Relaxed point defects in MgHf5N6 (C2/m)

Each is one defect in a periodic cell, named by the atoms that it adds and removes. Nearby atoms may have rearranged, and its site needn't be the most stable one. Unless it was free, the lattice is the bulk crystal's, which may come from another functional.

Ni in place of one N atom (Hf30Mg6N35Ni), relaxed in r2SCAN:
72
Lattice="-3.683 0 10.3889 4.5778 -4.7743 10.3823 9.1556 0 20.7646" pbc="T T T"
N -0.051 -0.02 3.967
Hf 0.905 -1.582 5.207
Mg -1.841 -0.001 5.211
Hf 2.744 -1.558 7.781
N 3.633 -3.189 9.041
N 0.916 -1.571 9.08
N -1.838 -0.031 9.065
Hf 4.513 -1.535 10.324
Hf 1.836 -3.187 10.389
Hf -0.927 -1.565 10.401
N 2.695 -1.552 11.674
N 0.054 -0.016 11.653
Hf 3.577 -3.227 13.04
Hf 0.922 -1.551 12.981
Hf -1.81 -0.068 13.044
Hf 3.664 -0.026 12.978
N 1.801 -3.196 14.314
N -0.908 -1.605 14.313
N 4.578 -1.54 14.326
Hf 5.49 -3.191 15.536
Hf -0.008 -3.179 15.617
Hf 2.751 -1.573 15.583
N 6.437 -4.767 16.845
N 3.644 -3.194 16.882
N 0.895 -1.57 16.882
N 6.405 -1.574 16.872
Hf 7.33 -3.2 18.149
Hf 4.573 -4.77 18.158
Hf 1.818 -3.214 18.203
Hf 4.574 -1.545 18.16
Hf 1.825 -0.003 18.168
N 5.535 -3.186 19.441
N 2.763 -1.547 19.429
N 8.217 -4.736 19.469
N 8.248 -1.587 19.452
Hf 3.732 -3.204 20.698
Mg 9.112 -0.086 20.703
Mg 6.406 -4.77 20.771
Hf 6.401 -1.568 20.768
Mg 3.638 -0.018 20.78
N 7.286 -0.023 22.047
Ni 1.812 -3.194 22.05
N 7.315 -3.186 22.07
N 4.602 -1.556 22.073
Hf 5.464 -3.229 23.362
Hf 2.736 -1.52 23.414
Hf 8.25 -1.538 23.365
Hf 5.484 -0.009 23.372
N 6.379 -4.768 24.691
N 3.699 -3.201 24.71
N 9.162 -3.196 24.66
N 6.409 -1.58 24.659
Hf 7.32 -3.188 25.949
Mg 4.573 -4.769 25.97
Mg 10.068 -4.768 25.966
Hf 4.568 -1.593 25.963
N 8.254 -4.755 27.237
N 5.511 -0.001 27.233
N 5.484 -3.191 27.261
N 10.964 -3.196 27.252
N 8.223 -1.583 27.257
Hf 11.903 -4.748 28.547
Hf 6.412 -1.548 28.549
Hf 9.157 -3.217 28.561
N 7.323 -3.19 29.848
N 10.041 -4.772 29.878
Hf 5.486 -3.187 31.167
N 6.413 -4.732 32.431
N 9.136 -3.193 32.459
N 6.39 -1.642 32.454
Hf 7.302 -3.206 33.756
N 8.218 -4.754 35.088
